Relaxed structures from a DFT study of the reaction SiH2* → Si* + H2(g) (elimination from an adsorbed fragment; the group's H leaves with one of its own H atoms) bridging the two atoms of one dimer (Ge and Ge) on otherwise H-covered Si(001)-2×1, with its top layer of Ge

They can include metastable forms and reference structures, such as a clean host or a free molecule. Learned potentials proposed many of the starting structures, and made any amorphous part.

A slab (Ge16H48Si97), relaxed in r2SCAN+rVV10 with the first 64 atoms held:
161
Lattice="15.3748 0 0 0 15.3748 0 0 0 25" pbc="T T F"
H 1.922 0.789 6
H 5.766 0.789 6
H 9.609 0.789 6
H 13.453 0.789 6
H 1.922 3.055 6
H 5.766 3.055 6
H 9.609 3.055 6
H 13.453 3.055 6
H 1.922 4.633 6
H 5.766 4.633 6
H 9.609 4.633 6
H 13.453 4.633 6
H 1.922 6.899 6
H 5.766 6.899 6
H 9.609 6.899 6
H 13.453 6.899 6
H 1.922 8.476 6
H 5.766 8.476 6
H 9.609 8.476 6
H 13.453 8.476 6
H 1.922 10.742 6
H 5.766 10.742 6
H 9.609 10.742 6
H 13.453 10.742 6
H 1.922 12.32 6
H 5.766 12.32 6
H 9.609 12.32 6
H 13.453 12.32 6
H 1.922 14.586 6
H 5.766 14.586 6
H 9.609 14.586 6
H 13.453 14.586 6
Si 1.922 1.922 6.968
Si 5.766 1.922 6.968
Si 9.609 1.922 6.968
Si 13.453 1.922 6.968
Si 1.922 5.766 6.968
Si 5.766 5.766 6.968
Si 9.609 5.766 6.968
Si 13.453 5.766 6.968
Si 1.922 9.609 6.968
Si 5.766 9.609 6.968
Si 9.609 9.609 6.968
Si 13.453 9.609 6.968
Si 1.922 13.453 6.968
Si 5.766 13.453 6.968
Si 9.609 13.453 6.968
Si 13.453 13.453 6.968
Si 0 1.922 8.327
Si 3.844 1.922 8.327
Si 7.687 1.922 8.327
Si 11.531 1.922 8.327
Si 0 5.766 8.327
Si 3.844 5.766 8.327
Si 7.687 5.766 8.327
Si 11.531 5.766 8.327
Si 0 9.609 8.327
Si 3.844 9.609 8.327
Si 7.687 9.609 8.327
Si 11.531 9.609 8.327
Si 0 13.453 8.327
Si 3.844 13.453 8.327
Si 7.687 13.453 8.327
Si 11.531 13.453 8.327
Si 3.873 0 9.684
Si 7.659 0 9.684
Si 11.56 0 9.684
Si 15.346 0 9.684
Si 3.872 3.844 9.684
Si 7.655 3.842 9.679
Si 11.564 3.842 9.679
Si 15.346 3.844 9.684
Si 3.875 7.687 9.687
Si 7.662 7.687 9.689
Si 11.557 7.687 9.689
Si 15.343 7.687 9.687
Si 3.872 11.531 9.684
Si 7.655 11.533 9.679
Si 11.563 11.533 9.679
Si 15.346 11.531 9.684
Si 9.609 3.838 10.949
Si 9.609 11.536 10.949
Si 1.922 0 10.967
Si 9.609 0 10.969
Si 1.922 3.845 10.967
Si 1.922 7.687 10.968
Si 9.609 7.687 10.981
Si 1.922 11.53 10.967
Si 5.766 0 11.118
Si 13.452 0 11.118
Si 5.766 3.843 11.116
Si 13.453 3.844 11.116
Si 5.77 7.687 11.125
Si 13.448 7.687 11.125
Si 5.766 11.531 11.116
Si 13.453 11.531 11.116
Si 1.922 1.922 12.285
Si 9.609 1.926 12.28
Si 1.922 5.766 12.288
Si 9.609 5.751 12.282
Si 1.922 9.609 12.288
Si 9.609 9.624 12.282
Si 9.609 13.448 12.28
Si 1.922 13.453 12.286
Si 5.765 1.923 12.516
Si 13.454 1.922 12.516
Si 5.769 5.761 12.522
Si 13.449 5.761 12.522
Si 5.769 9.614 12.522
Si 13.449 9.614 12.522
Si 5.765 13.452 12.516
Si 13.453 13.452 12.516
Si 0.098 1.922 13.761
Si 3.745 1.922 13.761
Si 7.787 1.922 13.758
Si 11.432 1.922 13.757
Si 7.798 5.739 13.762
Si 11.421 5.739 13.762
Si 0.097 5.765 13.764
Si 3.747 5.765 13.764
Si 0.097 9.609 13.764
Si 3.747 9.609 13.764
Si 7.798 9.636 13.763
Si 11.421 9.636 13.763
Si 0.098 13.452 13.761
Si 3.745 13.452 13.761
Si 7.787 13.453 13.757
Si 11.432 13.453 13.757
Ge 0.677 0 15.036
Ge 3.167 0 15.036
Ge 8.364 0 15.031
Ge 10.854 0 15.031
Ge 0.676 3.843 15.038
Ge 3.167 3.843 15.038
Ge 0.676 7.687 15.039
Ge 3.168 7.687 15.039
Ge 8.229 7.687 15.015
Ge 10.991 7.687 15.016
Ge 0.677 11.531 15.038
Ge 3.167 11.531 15.038
Ge 8.366 3.829 15.055
Ge 10.853 3.829 15.054
Ge 8.365 11.546 15.054
Ge 10.853 11.546 15.054
H 0.111 0 16.463
H 3.733 0.001 16.463
H 7.798 -0.001 16.458
H 11.42 0 16.458
H 0.11 3.841 16.465
H 3.733 3.841 16.466
H 7.791 3.829 16.479
H 11.428 3.829 16.478
H 0.11 7.687 16.466
H 3.734 7.688 16.466
H 0.111 11.533 16.465
H 3.733 11.534 16.465
H 7.791 11.546 16.478
H 11.427 11.546 16.478
Si 9.609 7.684 16.9
H 9.609 6.449 17.721
H 9.608 8.916 17.727
